Relaxed structures: In0.1875Al0.125Ga0.6875As/Al0.1875Ga0.8125As0.875P0.125 on GaAs(001)

Each layer is strained to the substrate's lattice, and an alloy is one quasirandom cell.

A superlattice of the two layers (Al7As46Ga36In5P2), relaxed in r2SCAN:
96
Lattice="7.9917 0 0 0 7.9917 0 0 0 34.2509" pbc="T T T"
Ga 0 4.001 0.728
In 3.997 0.002 0.791
Ga 3.996 3.998 0.779
In -0.001 7.985 0.773
As 1.973 3.999 2.186
As 6.019 4 2.185
As 1.992 0 2.403
As 6 -0.001 2.403
Ga 1.973 2.055 3.694
Ga 6.018 2.056 3.693
Ga 1.974 5.938 3.697
Ga 6.015 5.938 3.696
As 3.996 2.106 5.054
As 3.996 5.889 5.057
As 0 2.01 5.151
As 7.989 5.982 5.15
In 3.994 0.002 6.567
Ga 0.001 3.997 6.563
Ga 3.996 3.997 6.558
Al 0 7.99 6.58
As 1.999 3.987 7.965
As 5.993 3.995 7.964
As 6.086 0.001 8.1
As 1.902 7.99 8.103
Al 1.983 2.042 9.44
Ga 6.009 2.05 9.441
Ga 1.984 5.936 9.435
Ga 6.008 5.942 9.437
As 3.994 2.092 10.822
As 3.997 5.905 10.824
As 0.003 2.111 10.857
As 0 5.885 10.857
Ga 3.999 3.998 12.341
In 3.999 0.003 12.352
In 7.991 0.002 12.356
Ga 7.989 3.998 12.383
As 2.009 3.997 13.792
As 5.983 3.998 13.797
As 2.001 0.002 13.972
As 5.993 0.002 13.976
Ga 2.002 2.043 15.283
Ga 5.991 2.042 15.288
Ga 2.003 5.951 15.282
Ga 5.99 5.952 15.286
As 0.003 2.023 16.693
As 3.994 2.024 16.702
As 0.002 5.97 16.689
As 3.995 5.97 16.699
Ga 0.001 3.999 18.119
Ga 3.996 3.999 18.128
Al 0.008 7.99 18.078
Ga 3.992 7.99 18.09
As 1.993 0 19.514
As 6.001 -0.001 19.49
As 1.995 3.996 19.527
As 5.998 3.998 19.522
Al 1.999 2.002 20.928
Ga 5.995 1.992 20.913
Ga 1.994 5.988 20.934
Ga 5.997 6.001 20.916
As 4.004 2.007 22.324
As 7.985 2.005 22.328
As 4.006 5.988 22.325
As 7.981 5.988 22.346
Ga 4 0 23.713
Ga 7.987 0.009 23.731
Ga 4.044 3.998 23.749
Ga 7.943 3.987 23.767
As 2.006 0.013 25.122
As 5.985 0.005 25.124
As 2.007 3.985 25.125
P 5.984 3.986 25.128
Al 2.042 1.998 26.547
Ga 5.947 2.037 26.507
Ga 5.99 5.949 26.47
Ga 1.999 5.996 26.503
P 4.005 1.996 27.89
As 7.981 1.991 27.89
As 4.005 5.996 27.892
As 7.98 5.999 27.893
Ga 3.997 3.951 29.24
Ga 4.01 0.045 29.273
Al 7.979 0.002 29.314
Ga 7.991 3.994 29.278
As 2.009 0.007 30.706
As 5.982 0.009 30.729
As 2.009 3.979 30.655
As 5.982 3.988 30.657
Al 2.005 2.022 32.104
Ga 5.988 2.034 32.113
Ga 2.016 5.959 32.08
Ga 5.975 5.959 32.092
As 0.005 2.079 33.494
As 3.992 2.09 33.516
As 0.002 5.912 33.471
As 3.993 5.906 33.514
